Relaxed crystal structures

BiIrTe (P213), relaxed in r2SCAN+rVV10:
{"group": "P2_13", "cell": {"a": 6.54}, "sites": [["Ir", "4a", 0.9932, 0.9932, 0.9932], ["Bi", "4a", 0.6313, 0.6313, 0.6313], ["Te", "4a", 0.3745, 0.3745, 0.3745]]}

BiTeBr (Pnma), relaxed in r2SCAN+rVV10:
{"group": "Pnma", "cell": {"a": 7.526, "b": 4.212, "c": 12.695}, "sites": [["Bi", "4c", 0.1268, 0.25, 0.1262], ["Te", "4c", 0.7663, 0.25, 0.0324], ["Br", "4c", 0.5459, 0.25, 0.7726]]}

PbBiTe2Br (R3m), relaxed in r2SCAN+rVV10:
{"group": "R3m", "cell": {"a": 4.422, "c": 31.027}, "sites": [["Te", "3a", 0, 0, 0], ["Bi", "3a", 0, 0, 0.387], ["Te", "3a", 0, 0, 0.7873], ["Pb", "3a", 0, 0, 0.1828], ["Br", "3a", 0, 0, 0.5713]]}

PbBiTe2Br (P63mc), relaxed in r2SCAN+rVV10:
{"group": "P6_3mc", "cell": {"a": 4.418, "c": 20.854}, "sites": [["Te", "2b", "1/3", "2/3", 0], ["Bi", "2a", 0, 0, 0.0801], ["Te", "2b", "1/3", "2/3", 0.6794], ["Pb", "2b", "1/3", "2/3", 0.2722], ["Br", "2a", 0, 0, 0.3542]]}

PbBiTe2Br (R-3m), relaxed in r2SCAN+rVV10:
{"group": "R-3m", "cell": {"a": 4.43, "c": 62.276}, "sites": [["Pb", "3a", 0, 0, 0], ["Te", "6c", 0, 0, 0.6981], ["Bi", "6c", 0, 0, 0.3974], ["Te", "6c", 0, 0, 0.0909], ["Br", "6c", 0, 0, 0.8068], ["Pb", "3b", 0, 0, 0.5]]}

PbBiTe2Br (Pnma), relaxed in r2SCAN+rVV10:
{"group": "Pnma", "cell": {"a": 12.361, "b": 4.396, "c": 12.47}, "sites": [["Pb", "4c", 0.4961, 0.25, 0.1827], ["Bi", "4c", 0.6617, 0.75, 0.4544], ["Br", "4c", 0.6165, 0.75, 0.0603], ["Te", "4c", 0.7238, 0.25, 0.2998], ["Te", "4c", 0.4419, 0.75, 0.3691]]}

PbBiTe2Br (Pnma), relaxed in r2SCAN+rVV10:
{"group": "Pnma", "cell": {"a": 13.332, "b": 4.285, "c": 12.39}, "sites": [["Bi", "4c", 0.5362, 0.25, 0.1761], ["Pb", "4c", 0.6646, 0.75, 0.4656], ["Te", "4c", 0.626, 0.75, 0.0424], ["Te", "4c", 0.7252, 0.25, 0.3011], ["Br", "4c", 0.4635, 0.75, 0.366]]}
